Relaxed structures from a DFT study of F at the coincidence interface of Ir(111) with N-terminated TiN(111)

They can include metastable forms and reference structures, such as a clean host or a free molecule. Learned potentials proposed many of the starting structures, and made any amorphous part.

A slab (Ir93N52Ti39), relaxed in r2SCAN with the first 42 atoms held:
184
Lattice="10.8748 0 0 -5.4374 9.4178 0 0 0 32.82" pbc="T T F"
Ti 7.55 0.943 12.436
Ti 2.505 2.425 12.401
Ti 5.468 3.04 12.425
Ti 3.389 5.272 12.439
Ti 1.255 7.512 12.445
Ti 4.16 8.182 12.442
Ti -3.866 8.955 12.449
Ti 4.538 0.226 12.466
Ti -0.409 1.743 12.467
Ti 8.428 3.881 12.514
Ti 0.479 4.67 12.451
Ti 6.262 5.952 12.511
Ti -1.74 6.808 12.533
N 2.851 0.74 13.329
N 0.884 2.955 13.33
N 3.794 3.553 13.324
N 10.812 0.065 13.394
N 5.825 1.366 13.387
N 6.695 4.219 13.409
N -1.159 5.136 13.415
N 1.765 5.807 13.392
N 4.616 6.474 13.442
N -3.465 7.292 13.416
N -0.461 7.974 13.44
N 8.801 2.199 13.454
N 2.506 8.688 13.609
Ir -0.15 0.739 15.307
Ir 2.589 0.84 15.314
Ir 7.947 0.832 15.347
Ir 5.299 0.951 15.302
Ir -1.645 3.09 15.284
Ir 1.109 3.146 15.314
Ir 3.842 3.274 15.309
Ir 6.533 3.368 15.304
Ir -0.319 5.431 15.304
Ir 2.393 5.567 15.305
Ir 5.172 5.687 15.282
Ir -4.112 7.881 15.308
Ir -1.414 7.909 15.284
Ir 1.184 7.924 15.351
Ir 3.858 7.929 15.352
Ir -2.922 5.562 15.462
Ti 2.092 4.104 5.792
N 0.837 2.904 6.388
N 3.763 3.619 6.384
N 1.679 5.788 6.395
N 0.024 0.017 6.524
N 2.931 0.714 6.51
N 5.838 1.44 6.521
N 8.791 2.192 6.527
N 6.668 4.355 6.528
N -1.259 5.069 6.525
N 4.607 6.522 6.519
N -3.345 7.238 6.53
N -0.414 7.928 6.531
N 2.522 8.673 6.523
Ti 4.162 1.935 7.247
Ti 9.207 0.489 7.269
Ti 1.28 1.236 7.253
Ti 7.095 2.657 7.275
Ti -0.824 3.391 7.268
Ti 4.987 4.835 7.261
Ti -2.946 5.55 7.3
Ti 0.017 6.232 7.275
Ti 2.937 6.979 7.262
Ti 5.871 7.748 7.291
Ti -2.078 8.427 7.291
Ti 0.838 9.157 7.27
N 4.602 0.22 8.78
N 7.53 0.961 8.78
N -0.4 1.712 8.757
N 2.525 2.344 8.827
N 5.419 3.142 8.758
N 8.352 3.87 8.799
N 0.345 4.612 8.845
N 3.402 5.355 8.833
N 6.285 6.035 8.802
N -1.687 6.757 8.807
N 1.263 7.459 8.765
N 4.191 8.217 8.783
N -3.763 8.917 8.79
Ti 0.846 2.935 9.827
Ti 3.749 3.625 9.816
Ti 10.841 0.036 9.921
Ti 2.916 0.704 9.893
Ti 5.843 1.387 9.909
Ti 8.75 2.181 9.934
Ti 6.688 4.332 9.934
Ti -1.252 5.082 9.946
Ti 1.722 5.776 9.852
Ti 4.623 6.54 9.936
Ti -3.356 7.245 9.943
Ti -0.397 7.934 9.946
Ti 2.525 8.686 9.919
N 9.195 0.482 11.137
N 1.241 1.212 11.087
N 4.189 1.911 11.08
N 7.112 2.634 11.12
N -0.847 3.381 11.119
N 2.102 4.107 11.064
N 5.027 4.822 11.111
N 0.014 6.288 11.135
N 2.931 7.01 11.134
N 5.842 7.74 11.134
N -2.093 8.433 11.129
N 0.843 9.164 11.136
N -2.943 5.551 11.169
Ir 1.195 0.067 17.503
Ir 3.9 0.079 17.518
Ir 6.59 0.082 17.529
Ir 9.326 0.064 17.528
Ir -0.204 2.394 17.505
Ir 2.516 2.42 17.496
Ir 7.919 2.409 17.498
Ir 5.213 2.455 17.503
Ir -1.571 4.728 17.542
Ir 1.134 4.745 17.504
Ir 3.848 4.79 17.509
Ir 6.552 4.806 17.538
Ir -2.877 7.148 17.547
Ir -0.175 7.114 17.514
Ir 2.506 7.117 17.532
Ir 5.238 7.162 17.501
Ir 1.155 1.636 19.725
Ir 3.872 1.646 19.743
Ir 6.59 1.645 19.716
Ir 9.308 1.632 19.723
Ir -0.211 3.986 19.728
Ir 2.509 3.987 19.735
Ir 5.234 3.996 19.744
Ir 7.947 3.988 19.732
Ir -1.568 6.342 19.749
Ir 1.158 6.337 19.734
Ir 3.871 6.35 19.734
Ir 6.588 6.345 19.733
Ir -2.921 8.692 19.741
Ir -0.19 8.707 19.742
Ir 2.518 8.698 19.722
Ir 5.238 8.7 19.714
Ir -4.279 7.92 21.948
Ir -0.211 0.852 21.951
Ir 2.511 0.86 21.963
Ir 5.242 0.851 21.959
Ir 7.954 0.851 21.955
Ir -1.57 3.202 21.957
Ir 1.162 3.204 21.956
Ir 3.873 3.199 21.972
Ir 6.579 3.21 21.954
Ir -0.201 5.548 21.963
Ir -2.923 5.559 21.962
Ir 2.513 5.568 21.967
Ir 5.234 5.562 21.972
Ir -1.565 7.91 21.977
Ir 1.164 7.919 21.963
Ir 3.877 7.908 21.954
Ir 1.131 0.064 24.147
Ir 3.89 0.068 24.146
Ir 1.173 4.784 24.148
Ir -2.927 7.13 24.139
Ir -0.193 7.14 24.143
Ir 6.607 0.076 24.161
Ir 9.311 0.072 24.176
Ir -0.239 2.403 24.189
Ir 2.53 2.43 24.161
Ir 7.951 2.419 24.18
Ir 5.227 2.465 24.198
Ir -1.581 4.757 24.153
Ir 3.878 4.78 24.2
Ir 6.54 4.771 24.198
Ir 2.549 7.106 24.193
Ir 5.205 7.092 24.192
Ir 1.173 1.599 26.3
Ir 3.844 1.604 26.307
Ir 6.616 1.667 26.287
Ir 2.384 3.915 26.295
Ir -0.228 4.027 26.3
Ir 7.922 3.957 26.29
Ir -1.551 6.344 26.325
Ir 1.111 6.336 26.304
Ir 6.705 6.415 26.292
Ir -2.916 8.71 26.328
Ir -0.169 8.718 26.329
Ir 2.553 8.705 26.286
Ir 5.189 8.693 26.29

A slab (FIr92N52Ti39), relaxed in r2SCAN with the first 42 atoms held:
184
Lattice="10.8748 0 0 -5.4374 9.4178 0 0 0 32.82" pbc="T T F"
Ti 7.55 0.943 12.436
Ti 2.505 2.425 12.401
Ti 5.468 3.04 12.425
Ti 3.389 5.272 12.439
Ti 1.255 7.512 12.445
Ti 4.16 8.182 12.442
Ti -3.866 8.955 12.449
Ti 4.538 0.226 12.466
Ti -0.409 1.743 12.467
Ti 8.428 3.881 12.514
Ti 0.479 4.67 12.451
Ti 6.262 5.952 12.511
Ti -1.74 6.808 12.533
N 2.851 0.74 13.329
N 0.884 2.955 13.33
N 3.794 3.553 13.324
N 10.812 0.065 13.394
N 5.825 1.366 13.387
N 6.695 4.219 13.409
N -1.159 5.136 13.415
N 1.765 5.807 13.392
N 4.616 6.474 13.442
N -3.465 7.292 13.416
N -0.461 7.974 13.44
N 8.801 2.199 13.454
N 2.506 8.688 13.609
Ir -0.15 0.739 15.307
Ir 2.589 0.84 15.314
Ir 7.947 0.832 15.347
Ir 5.299 0.951 15.302
Ir -1.645 3.09 15.284
Ir 1.109 3.146 15.314
Ir 3.842 3.274 15.309
Ir 6.533 3.368 15.304
Ir -0.319 5.431 15.304
Ir 2.393 5.567 15.305
Ir 5.172 5.687 15.282
Ir -4.112 7.881 15.308
Ir -1.414 7.909 15.284
Ir 1.184 7.924 15.351
Ir 3.858 7.929 15.352
Ir -2.922 5.562 15.462
N 2.924 0.716 6.504
N 5.857 1.442 6.509
N 8.78 2.174 6.516
N 0.831 2.898 6.504
N 3.767 3.619 6.501
N 6.696 4.344 6.516
N -1.258 5.071 6.519
N 1.671 5.795 6.51
N 4.605 6.518 6.514
N -3.348 7.238 6.519
N -0.422 7.961 6.517
N 2.508 8.69 6.511
N 5.434 9.413 6.512
Ti 1.253 1.207 7.239
Ti 4.18 1.926 7.235
Ti 2.092 4.101 7.236
Ti 5.021 4.828 7.25
Ti 2.931 7 7.25
Ti 9.198 0.482 7.252
Ti 7.103 2.654 7.256
Ti -0.842 3.379 7.256
Ti -2.929 5.551 7.268
Ti 0 6.269 7.261
Ti 5.859 7.729 7.259
Ti -2.092 8.445 7.256
Ti 0.834 9.168 7.251
N 4.594 0.233 8.787
N 7.529 0.961 8.792
N -0.42 1.693 8.787
N 2.508 2.411 8.778
N 5.444 3.137 8.788
N 8.366 3.868 8.808
N 0.41 4.591 8.793
N 3.35 5.306 8.783
N 6.28 6.03 8.807
N -1.682 6.755 8.812
N 1.252 7.483 8.794
N 4.181 8.206 8.792
N -3.767 8.923 8.794
Ti 10.839 0.027 9.909
Ti 2.919 0.706 9.874
Ti 5.849 1.399 9.902
Ti 8.75 2.167 9.926
Ti 0.819 2.911 9.878
Ti 3.782 3.621 9.864
Ti 6.695 4.333 9.919
Ti -1.252 5.077 9.927
Ti 1.711 5.805 9.905
Ti 4.616 6.545 9.922
Ti -3.357 7.244 9.926
Ti -0.402 7.939 9.931
Ti 2.51 8.685 9.913
N 9.194 0.479 11.139
N 1.239 1.211 11.084
N 4.182 1.914 11.078
N 7.116 2.635 11.124
N -0.84 3.385 11.119
N 2.102 4.109 11.08
N 5.026 4.821 11.108
N 0.012 6.288 11.13
N 2.932 7.006 11.136
N 5.837 7.729 11.127
N -2.101 8.446 11.12
N 0.84 9.166 11.138
N -2.93 5.551 11.16
Ir 1.196 0.067 17.505
Ir 3.901 0.081 17.517
Ir 6.592 0.081 17.528
Ir 9.327 0.064 17.524
Ir -0.205 2.393 17.507
Ir 2.518 2.422 17.501
Ir 7.919 2.408 17.496
Ir 5.208 2.454 17.509
Ir -1.573 4.726 17.54
Ir 1.132 4.745 17.505
Ir 3.848 4.79 17.511
Ir 6.552 4.806 17.537
Ir -2.876 7.148 17.544
Ir -0.175 7.114 17.512
Ir 2.507 7.119 17.53
Ir 5.239 7.162 17.498
Ir 1.148 1.631 19.733
Ir 3.883 1.649 19.747
Ir 6.599 1.641 19.716
Ir 9.308 1.629 19.725
Ir -0.215 3.984 19.728
Ir 2.503 3.997 19.737
Ir 5.235 4.001 19.744
Ir 7.948 3.986 19.731
Ir -1.567 6.343 19.743
Ir 1.157 6.341 19.731
Ir 6.588 6.346 19.732
Ir 3.87 6.354 19.731
Ir -2.919 8.692 19.736
Ir -0.183 8.705 19.739
Ir 2.52 8.699 19.729
Ir 5.236 8.697 19.712
Ir 2.536 0.865 21.937
Ir 6.579 3.21 21.947
Ir -4.27 7.925 21.945
Ir -0.195 0.849 21.951
Ir 7.962 0.844 21.977
Ir 5.247 0.858 21.953
Ir -1.572 3.196 21.957
Ir 1.157 3.204 21.956
Ir 3.872 3.21 21.978
Ir -2.924 5.558 21.956
Ir -0.203 5.551 21.959
Ir 2.512 5.567 21.957
Ir 5.232 5.571 21.974
Ir -1.558 7.913 21.967
Ir 1.167 7.928 21.976
Ir 3.878 7.906 21.955
Ir 3.897 0.076 24.117
Ir 2.512 2.426 24.136
Ir -1.587 4.738 24.141
Ir 1.173 4.787 24.132
Ir -2.921 7.121 24.118
Ir -0.176 7.152 24.142
Ir 9.325 0.035 24.175
Ir 1.127 0.057 24.151
Ir 6.65 0.065 24.244
Ir -0.254 2.384 24.187
Ir 7.937 2.392 24.2
Ir 5.22 2.473 24.174
Ir 3.868 4.792 24.205
Ir 6.538 4.774 24.18
Ir 2.526 7.136 24.206
Ir 5.187 7.115 24.219
Ir 1.187 1.606 26.288
Ir 3.844 1.622 26.285
Ir 6.439 1.757 26.265
Ir 2.36 3.914 26.283
Ir -0.252 3.983 26.288
Ir 7.915 3.974 26.283
Ir -1.55 6.327 26.32
Ir 1.029 6.259 26.285
Ir 6.741 6.362 26.277
Ir -2.882 8.709 26.304
Ir -0.231 8.684 26.299
Ir 5.369 8.672 26.343
F 4.319 8.574 27.921

A slab (FIr92N52Ti39), relaxed in r2SCAN with the first 42 atoms held:
184
Lattice="10.8748 0 0 -5.4374 9.4178 0 0 0 32.82" pbc="T T F"
Ti 7.55 0.943 12.436
Ti 2.505 2.425 12.401
Ti 5.468 3.04 12.425
Ti 3.389 5.272 12.439
Ti 1.255 7.512 12.445
Ti 4.16 8.182 12.442
Ti -3.866 8.955 12.449
Ti 4.538 0.226 12.466
Ti -0.409 1.743 12.467
Ti 8.428 3.881 12.514
Ti 0.479 4.67 12.451
Ti 6.262 5.952 12.511
Ti -1.74 6.808 12.533
N 2.851 0.74 13.329
N 0.884 2.955 13.33
N 3.794 3.553 13.324
N 10.812 0.065 13.394
N 5.825 1.366 13.387
N 6.695 4.219 13.409
N -1.159 5.136 13.415
N 1.765 5.807 13.392
N 4.616 6.474 13.442
N -3.465 7.292 13.416
N -0.461 7.974 13.44
N 8.801 2.199 13.454
N 2.506 8.688 13.609
Ir -0.15 0.739 15.307
Ir 2.589 0.84 15.314
Ir 7.947 0.832 15.347
Ir 5.299 0.951 15.302
Ir -1.645 3.09 15.284
Ir 1.109 3.146 15.314
Ir 3.842 3.274 15.309
Ir 6.533 3.368 15.304
Ir -0.319 5.431 15.304
Ir 2.393 5.567 15.305
Ir 5.172 5.687 15.282
Ir -4.112 7.881 15.308
Ir -1.414 7.909 15.284
Ir 1.184 7.924 15.351
Ir 3.858 7.929 15.352
Ir -2.922 5.562 15.462
N 2.925 0.715 6.503
N 5.857 1.442 6.509
N 8.78 2.174 6.516
N 0.831 2.898 6.503
N 3.767 3.619 6.5
N 6.696 4.344 6.517
N -1.259 5.071 6.519
N 1.671 5.795 6.51
N 4.605 6.518 6.514
N -3.348 7.238 6.519
N -0.422 7.961 6.517
N 2.508 8.69 6.512
N 5.434 9.413 6.511
Ti 1.253 1.207 7.238
Ti 4.18 1.926 7.234
Ti 2.092 4.101 7.235
Ti 5.02 4.828 7.249
Ti 2.931 6.999 7.25
Ti 9.198 0.483 7.252
Ti 7.103 2.653 7.256
Ti -0.841 3.379 7.256
Ti -2.929 5.551 7.268
Ti 0 6.269 7.261
Ti 5.859 7.729 7.259
Ti -2.092 8.445 7.256
Ti 0.834 9.168 7.251
N 4.594 0.233 8.787
N 7.529 0.962 8.792
N -0.42 1.693 8.787
N 2.508 2.411 8.777
N 5.444 3.137 8.788
N 8.366 3.869 8.808
N 0.41 4.591 8.793
N 3.35 5.306 8.782
N 6.28 6.029 8.806
N -1.681 6.755 8.812
N 1.251 7.483 8.794
N 4.181 8.206 8.792
N -3.767 8.923 8.793
Ti 10.839 0.026 9.908
Ti 2.919 0.705 9.874
Ti 5.848 1.399 9.902
Ti 8.749 2.166 9.927
Ti 0.819 2.911 9.876
Ti 3.781 3.62 9.864
Ti 6.695 4.333 9.918
Ti -1.253 5.077 9.928
Ti 1.712 5.805 9.905
Ti 4.616 6.544 9.922
Ti -3.357 7.245 9.927
Ti -0.402 7.939 9.932
Ti 2.511 8.685 9.914
N 9.194 0.479 11.139
N 1.239 1.211 11.084
N 4.182 1.914 11.077
N 7.115 2.634 11.123
N -0.84 3.385 11.118
N 2.102 4.108 11.08
N 5.026 4.822 11.108
N 0.012 6.287 11.129
N 2.931 7.006 11.136
N 5.836 7.729 11.126
N -2.101 8.445 11.119
N 0.84 9.166 11.138
N -2.93 5.551 11.159
Ir 1.196 0.067 17.502
Ir 3.901 0.075 17.516
Ir 6.591 0.082 17.527
Ir 9.327 0.065 17.525
Ir -0.202 2.394 17.503
Ir 2.518 2.422 17.494
Ir 7.918 2.411 17.497
Ir 5.213 2.458 17.502
Ir -1.571 4.727 17.541
Ir 1.137 4.746 17.502
Ir 3.851 4.791 17.509
Ir 6.554 4.808 17.542
Ir -0.177 7.115 17.512
Ir 2.508 7.115 17.531
Ir 5.24 7.161 17.503
Ir -2.87 7.151 17.554
Ir 1.16 1.643 19.722
Ir 3.874 1.648 19.734
Ir 6.591 1.647 19.713
Ir 9.311 1.634 19.718
Ir -0.204 3.986 19.724
Ir 2.516 3.991 19.744
Ir 5.235 3.999 19.746
Ir 7.948 3.988 19.731
Ir 1.16 6.339 19.726
Ir 6.591 6.346 19.744
Ir 3.874 6.35 19.735
Ir -2.922 8.703 19.748
Ir -0.189 8.707 19.739
Ir 2.521 8.698 19.718
Ir 5.239 8.7 19.713
Ir -1.56 6.337 19.758
Ir 5.239 0.849 21.945
Ir -0.206 0.857 21.943
Ir 7.958 0.854 21.948
Ir -1.563 3.202 21.95
Ir -4.276 7.925 21.95
Ir 2.517 0.857 21.95
Ir 1.171 3.209 21.957
Ir 3.873 3.206 21.992
Ir 6.58 3.211 21.955
Ir -2.916 5.558 21.963
Ir -0.199 5.553 21.951
Ir 2.517 5.564 21.988
Ir 5.236 5.563 21.991
Ir -1.559 7.914 21.992
Ir 1.161 7.918 21.951
Ir 3.879 7.908 21.955
Ir 1.142 0.083 24.146
Ir 3.877 0.077 24.142
Ir 6.611 0.079 24.143
Ir -2.928 7.128 24.145
Ir -0.192 7.124 24.139
Ir 9.317 0.074 24.164
Ir -0.204 2.422 24.172
Ir 7.957 2.421 24.169
Ir 2.529 2.457 24.199
Ir 5.223 2.455 24.186
Ir -1.561 4.755 24.152
Ir 1.193 4.77 24.187
Ir 3.879 4.781 24.197
Ir 6.563 4.771 24.189
Ir 2.54 7.109 24.181
Ir 5.218 7.112 24.183
F 3.883 4.782 26.199
Ir 3.879 1.525 26.294
Ir 1.134 1.678 26.283
Ir 6.628 1.674 26.278
Ir 7.933 3.948 26.279
Ir -0.18 3.953 26.28
Ir -1.558 6.323 26.319
Ir 1.062 6.404 26.292
Ir 6.696 6.409 26.293
Ir -2.938 8.715 26.32
Ir -0.173 8.716 26.318
Ir 2.566 8.711 26.277
Ir 5.188 8.709 26.278

A slab (FIr92N52Ti39), relaxed in r2SCAN with the first 42 atoms held:
184
Lattice="10.8748 0 0 -5.4374 9.4178 0 0 0 32.82" pbc="T T F"
Ti 7.55 0.943 12.436
Ti 2.505 2.425 12.401
Ti 5.468 3.04 12.425
Ti 3.389 5.272 12.439
Ti 1.255 7.512 12.445
Ti 4.16 8.182 12.442
Ti -3.866 8.955 12.449
Ti 4.538 0.226 12.466
Ti -0.409 1.743 12.467
Ti 8.428 3.881 12.514
Ti 0.479 4.67 12.451
Ti 6.262 5.952 12.511
Ti -1.74 6.808 12.533
N 2.851 0.74 13.329
N 0.884 2.955 13.33
N 3.794 3.553 13.324
N 10.812 0.065 13.394
N 5.825 1.366 13.387
N 6.695 4.219 13.409
N -1.159 5.136 13.415
N 1.765 5.807 13.392
N 4.616 6.474 13.442
N -3.465 7.292 13.416
N -0.461 7.974 13.44
N 8.801 2.199 13.454
N 2.506 8.688 13.609
Ir -0.15 0.739 15.307
Ir 2.589 0.84 15.314
Ir 7.947 0.832 15.347
Ir 5.299 0.951 15.302
Ir -1.645 3.09 15.284
Ir 1.109 3.146 15.314
Ir 3.842 3.274 15.309
Ir 6.533 3.368 15.304
Ir -0.319 5.431 15.304
Ir 2.393 5.567 15.305
Ir 5.172 5.687 15.282
Ir -4.112 7.881 15.308
Ir -1.414 7.909 15.284
Ir 1.184 7.924 15.351
Ir 3.858 7.929 15.352
Ir -2.922 5.562 15.462
N 2.924 0.715 6.504
N 5.857 1.442 6.509
N 8.78 2.173 6.516
N 0.831 2.898 6.504
N 3.767 3.619 6.501
N 6.696 4.344 6.516
N -1.259 5.071 6.519
N 1.671 5.795 6.51
N 4.605 6.518 6.514
N -3.348 7.238 6.519
N -0.422 7.961 6.517
N 2.508 8.69 6.511
N 5.434 9.413 6.512
Ti 1.253 1.207 7.239
Ti 4.18 1.926 7.234
Ti 2.092 4.101 7.236
Ti 5.02 4.828 7.25
Ti 2.931 7 7.25
Ti 9.198 0.482 7.252
Ti 7.103 2.654 7.256
Ti -0.842 3.379 7.256
Ti -2.929 5.551 7.268
Ti 0 6.269 7.261
Ti 5.859 7.729 7.259
Ti -2.092 8.445 7.256
Ti 0.834 9.167 7.251
N 4.594 0.233 8.787
N 7.529 0.961 8.792
N -0.42 1.693 8.787
N 2.507 2.41 8.778
N 5.444 3.137 8.788
N 8.366 3.868 8.808
N 0.41 4.591 8.793
N 3.35 5.306 8.783
N 6.28 6.03 8.807
N -1.682 6.755 8.812
N 1.251 7.483 8.793
N 4.181 8.206 8.792
N -3.767 8.923 8.794
Ti 10.838 0.026 9.909
Ti 2.919 0.705 9.874
Ti 5.848 1.399 9.902
Ti 8.75 2.166 9.927
Ti 0.819 2.911 9.877
Ti 3.782 3.62 9.865
Ti 6.695 4.333 9.919
Ti -1.254 5.076 9.927
Ti 1.711 5.805 9.905
Ti 4.616 6.544 9.922
Ti -3.357 7.244 9.927
Ti -0.401 7.939 9.931
Ti 2.51 8.685 9.914
N 9.194 0.479 11.139
N 1.239 1.211 11.084
N 4.182 1.914 11.078
N 7.115 2.634 11.124
N -0.84 3.385 11.119
N 2.101 4.108 11.08
N 5.026 4.822 11.108
N 0.012 6.287 11.13
N 2.932 7.006 11.136
N 5.836 7.729 11.126
N -2.102 8.445 11.119
N 0.84 9.165 11.138
N -2.93 5.551 11.16
Ir 1.196 0.068 17.504
Ir 3.903 0.077 17.515
Ir 6.591 0.083 17.526
Ir 9.328 0.067 17.527
Ir -0.203 2.394 17.503
Ir 2.518 2.42 17.494
Ir 7.921 2.41 17.499
Ir 5.215 2.455 17.501
Ir -1.569 4.728 17.543
Ir 1.135 4.746 17.502
Ir 3.85 4.791 17.505
Ir 6.555 4.812 17.543
Ir -0.176 7.115 17.512
Ir 2.508 7.118 17.53
Ir 5.244 7.161 17.505
Ir -2.869 7.151 17.553
Ir 1.159 1.642 19.726
Ir 3.874 1.649 19.74
Ir 6.594 1.645 19.714
Ir 9.313 1.635 19.727
Ir -0.205 3.985 19.728
Ir 2.513 3.989 19.735
Ir 5.236 3.995 19.738
Ir 7.953 3.985 19.733
Ir 1.162 6.338 19.732
Ir 6.583 6.342 19.737
Ir 3.871 6.353 19.727
Ir -2.921 8.703 19.747
Ir -0.191 8.706 19.738
Ir 2.52 8.701 19.718
Ir 5.238 8.706 19.715
Ir -1.559 6.337 19.757
Ir -4.274 7.915 21.944
Ir -0.2 0.854 21.958
Ir 2.514 0.852 21.96
Ir 5.241 0.85 21.95
Ir 7.959 0.854 21.952
Ir -1.564 3.209 21.964
Ir 1.17 3.209 21.953
Ir 3.873 3.197 21.965
Ir 6.586 3.212 21.953
Ir -2.924 5.565 21.958
Ir -0.204 5.553 21.961
Ir 2.511 5.568 21.96
Ir 5.245 5.569 21.968
Ir -1.561 7.912 21.991
Ir 1.163 7.919 21.955
Ir 3.882 7.912 21.952
Ir 3.883 0.08 24.137
Ir 6.613 0.08 24.14
Ir 3.879 4.779 24.131
Ir -2.926 7.13 24.14
Ir -0.186 7.127 24.134
Ir 1.151 0.11 24.188
Ir 9.314 0.073 24.17
Ir -0.199 2.426 24.163
Ir 7.954 2.419 24.175
Ir 2.539 2.471 24.208
Ir 5.218 2.475 24.191
Ir -1.534 4.75 24.193
Ir 1.209 4.772 24.195
Ir 6.552 4.773 24.186
Ir 2.555 7.093 24.187
Ir 5.213 7.102 24.179
Ir 3.91 1.516 26.293
Ir 1.151 1.638 26.298
Ir 6.615 1.676 26.278
Ir -0.202 3.987 26.295
Ir 7.903 3.963 26.28
Ir -1.562 6.348 26.321
Ir 1.07 6.435 26.29
Ir 6.697 6.409 26.283
Ir -2.919 8.7 26.322
Ir -0.172 8.716 26.323
Ir 2.562 8.7 26.278
Ir 5.185 8.676 26.279
F 0.614 2.887 27.928

A slab (FIr92N52Ti39), relaxed in r2SCAN with the first 42 atoms held:
184
Lattice="10.8748 0 0 -5.4374 9.4178 0 0 0 32.82" pbc="T T F"
Ti 7.55 0.943 12.436
Ti 2.505 2.425 12.401
Ti 5.468 3.04 12.425
Ti 3.389 5.272 12.439
Ti 1.255 7.512 12.445
Ti 4.16 8.182 12.442
Ti -3.866 8.955 12.449
Ti 4.538 0.226 12.466
Ti -0.409 1.743 12.467
Ti 8.428 3.881 12.514
Ti 0.479 4.67 12.451
Ti 6.262 5.952 12.511
Ti -1.74 6.808 12.533
N 2.851 0.74 13.329
N 0.884 2.955 13.33
N 3.794 3.553 13.324
N 10.812 0.065 13.394
N 5.825 1.366 13.387
N 6.695 4.219 13.409
N -1.159 5.136 13.415
N 1.765 5.807 13.392
N 4.616 6.474 13.442
N -3.465 7.292 13.416
N -0.461 7.974 13.44
N 8.801 2.199 13.454
N 2.506 8.688 13.609
Ir -0.15 0.739 15.307
Ir 2.589 0.84 15.314
Ir 7.947 0.832 15.347
Ir 5.299 0.951 15.302
Ir -1.645 3.09 15.284
Ir 1.109 3.146 15.314
Ir 3.842 3.274 15.309
Ir 6.533 3.368 15.304
Ir -0.319 5.431 15.304
Ir 2.393 5.567 15.305
Ir 5.172 5.687 15.282
Ir -4.112 7.881 15.308
Ir -1.414 7.909 15.284
Ir 1.184 7.924 15.351
Ir 3.858 7.929 15.352
Ir -2.922 5.562 15.462
N 2.925 0.715 6.503
N 5.857 1.442 6.509
N 8.78 2.173 6.516
N 0.831 2.898 6.504
N 3.768 3.619 6.5
N 6.696 4.344 6.516
N -1.258 5.071 6.519
N 1.671 5.795 6.51
N 4.605 6.517 6.514
N -3.348 7.238 6.519
N -0.422 7.961 6.517
N 2.509 8.69 6.511
N 5.434 9.413 6.511
Ti 1.253 1.207 7.239
Ti 4.18 1.926 7.234
Ti 2.092 4.101 7.235
Ti 5.021 4.828 7.249
Ti 2.931 7 7.25
Ti 9.198 0.482 7.252
Ti 7.103 2.653 7.256
Ti -0.842 3.379 7.255
Ti -2.929 5.551 7.268
Ti 0.001 6.269 7.261
Ti 5.859 7.729 7.259
Ti -2.091 8.445 7.256
Ti 0.834 9.168 7.251
N 4.594 0.233 8.786
N 7.529 0.961 8.792
N -0.42 1.693 8.787
N 2.508 2.41 8.777
N 5.444 3.137 8.788
N 8.366 3.868 8.808
N 0.41 4.591 8.793
N 3.35 5.306 8.783
N 6.28 6.03 8.807
N -1.682 6.755 8.812
N 1.252 7.483 8.793
N 4.181 8.206 8.791
N -3.767 8.923 8.794
Ti 10.839 0.026 9.909
Ti 2.919 0.706 9.874
Ti 5.849 1.399 9.902
Ti 8.75 2.167 9.926
Ti 0.819 2.91 9.877
Ti 3.782 3.62 9.864
Ti 6.695 4.334 9.918
Ti -1.252 5.077 9.928
Ti 1.711 5.805 9.904
Ti 4.616 6.544 9.922
Ti -3.356 7.244 9.926
Ti -0.401 7.939 9.932
Ti 2.511 8.685 9.914
N 9.194 0.479 11.139
N 1.239 1.211 11.084
N 4.182 1.914 11.078
N 7.116 2.635 11.124
N -0.839 3.384 11.118
N 2.102 4.108 11.08
N 5.026 4.821 11.108
N 0.013 6.287 11.13
N 2.931 7.006 11.136
N 5.836 7.729 11.127
N -2.101 8.445 11.119
N 0.84 9.166 11.138
N -2.929 5.551 11.16
Ir 1.198 0.067 17.5
Ir 3.904 0.078 17.516
Ir 6.586 0.08 17.542
Ir 9.326 0.066 17.528
Ir -0.205 2.394 17.499
Ir 2.514 2.423 17.495
Ir 7.921 2.408 17.499
Ir 5.211 2.451 17.51
Ir -1.57 4.728 17.54
Ir 1.135 4.746 17.502
Ir 3.85 4.793 17.507
Ir 6.553 4.808 17.535
Ir -2.874 7.149 17.546
Ir -0.174 7.115 17.514
Ir 2.505 7.118 17.534
Ir 5.239 7.162 17.497
Ir 1.153 1.638 19.723
Ir 9.311 1.631 19.724
Ir 3.873 1.651 19.734
Ir 6.592 1.655 19.723
Ir -0.209 3.988 19.725
Ir 2.512 3.99 19.731
Ir 5.239 4.003 19.739
Ir 7.95 3.994 19.728
Ir -1.572 6.34 19.749
Ir 1.16 6.338 19.734
Ir 6.592 6.35 19.737
Ir 3.878 6.353 19.735
Ir -2.927 8.692 19.741
Ir 2.527 8.691 19.727
Ir 5.242 8.7 19.712
Ir -0.198 8.705 19.756
Ir -0.203 0.859 21.945
Ir 2.527 0.868 21.939
Ir 7.949 0.854 21.942
Ir -1.567 3.203 21.949
Ir 1.17 3.208 21.947
Ir 6.583 3.206 21.949
Ir 5.239 0.853 21.976
Ir 3.881 3.208 21.972
Ir -2.925 5.562 21.973
Ir -0.2 5.551 21.955
Ir 2.522 5.567 21.964
Ir 5.242 5.571 21.978
Ir -4.273 7.927 21.96
Ir -1.562 7.914 21.966
Ir 1.166 7.912 21.974
Ir 3.875 7.916 21.954
Ir 3.869 0.06 24.127
Ir 6.611 0.063 24.145
Ir 2.535 2.431 24.146
Ir 1.181 4.786 24.138
Ir -0.208 7.134 24.128
Ir 1.109 0.027 24.185
Ir 9.319 0.074 24.193
Ir -0.224 2.412 24.161
Ir 7.96 2.403 24.155
Ir 5.24 2.478 24.191
Ir -1.606 4.769 24.17
Ir 3.909 4.796 24.199
Ir 6.569 4.795 24.197
Ir -2.97 7.104 24.206
Ir 2.565 7.101 24.194
Ir 5.237 7.117 24.195
Ir 1.198 1.626 26.285
Ir 3.858 1.613 26.292
Ir 6.604 1.664 26.274
Ir 8.032 3.803 26.268
Ir 2.413 3.939 26.273
Ir -0.219 4.024 26.296
Ir 1.098 6.339 26.29
Ir -1.533 6.356 26.286
Ir -2.863 8.733 26.287
Ir -0.214 8.708 26.324
Ir 2.461 8.709 26.261
Ir 5.169 8.814 26.309
F 4.847 8.371 28.14
